Relaxed structures: W(110) on N-ended MoN(11−20) (δ-MoN structure)

The metal film is strained to fit the substrate, and the learned potential PET-MAD placed it. DFT then relaxed the substrate's upper half and the film's two nearest planes, with the rest of the film rigid.

The substrate's slab alone (24 Mo and 24 N atoms), relaxed in r2SCAN+rVV10:
48
Lattice="0 -5.6299 0 9.9133 0 0 0 0 27.148" pbc="T T F"
N 1.543 -4.289 5.5
N 6.487 -4.289 5.532
N 3.425 -1.473 5.532
N 8.369 -1.473 5.5
Mo 0.164 -2.909 5.664
Mo 5.072 -2.859 5.676
Mo 9.75 -0.094 5.665
Mo 4.842 -0.044 5.676
Mo 2.514 -5.617 6.649
Mo 7.398 -2.8 6.65
N 4.072 -4.188 6.888
N 9.051 -4.133 6.86
Mo 2.448 -2.816 6.882
N 5.84 -1.372 6.889
N 0.861 -1.318 6.861
Mo 7.464 -0.001 6.88
Mo 9.777 -5.621 8.288
N 1.652 -4.354 8.288
N 6.608 -4.176 8.288
Mo 0.136 -2.806 8.288
Mo 4.957 -2.835 8.288
N 8.261 -1.539 8.288
N 3.305 -1.361 8.288
Mo 4.957 -0.02 8.288
Mo 7.503 -5.621 9.601
Mo 2.41 -2.806 9.601
N 4.139 -4.174 9.745
N 5.774 -1.36 9.745
Mo 2.595 -5.625 9.762
N 9.151 -4.188 9.775
Mo 7.318 -2.81 9.761
N 0.763 -1.372 9.776
N 6.638 -4.321 11.148
N 3.276 -1.507 11.148
Mo 0.042 -5.607 11.199
Mo 4.801 -5.565 11.221
Mo 5.114 -2.75 11.223
Mo 9.873 -2.796 11.2
N 0.992 -4.233 12.443
N 8.924 -1.418 12.44
N 3.951 -4.157 12.51
Mo 2.442 -2.831 12.482
Mo 7.405 -2.824 12.496
N 5.964 -1.343 12.51
Mo 2.511 -0.008 12.497
Mo 7.473 -0.017 12.481
N 7.582 -4.263 13.701
N 2.334 -1.447 13.701

The strained film alone (32 W atoms), relaxed in r2SCAN+rVV10:
32
Lattice="0 -5.6299 0 9.9133 0 0 0 0 27.148" pbc="T T F"
W 5.55 -5.52 15.945
W 8.028 -4.817 15.945
W 0.593 -4.113 15.945
W 3.071 -3.409 15.945
W 5.55 -2.705 15.945
W 8.028 -2.002 15.945
W 0.593 -1.298 15.945
W 3.071 -0.594 15.945
W 1.835 -5.17 18.13
W 4.313 -4.467 18.13
W 6.791 -3.763 18.13
W 9.269 -3.059 18.13
W 1.835 -2.356 18.13
W 4.313 -1.652 18.13
W 6.791 -0.948 18.13
W 9.269 -0.244 18.13
W 5.552 -5.524 20.382
W 8.031 -4.82 20.382
W 0.596 -4.116 20.382
W 3.074 -3.412 20.382
W 5.552 -2.709 20.382
W 8.031 -2.005 20.382
W 0.596 -1.301 20.382
W 3.074 -0.598 20.382
W 1.835 -5.172 22.617
W 4.313 -4.468 22.617
W 6.791 -3.764 22.617
W 9.27 -3.061 22.617
W 1.835 -2.357 22.617
W 4.313 -1.653 22.617
W 6.791 -0.949 22.617
W 9.27 -0.246 22.617
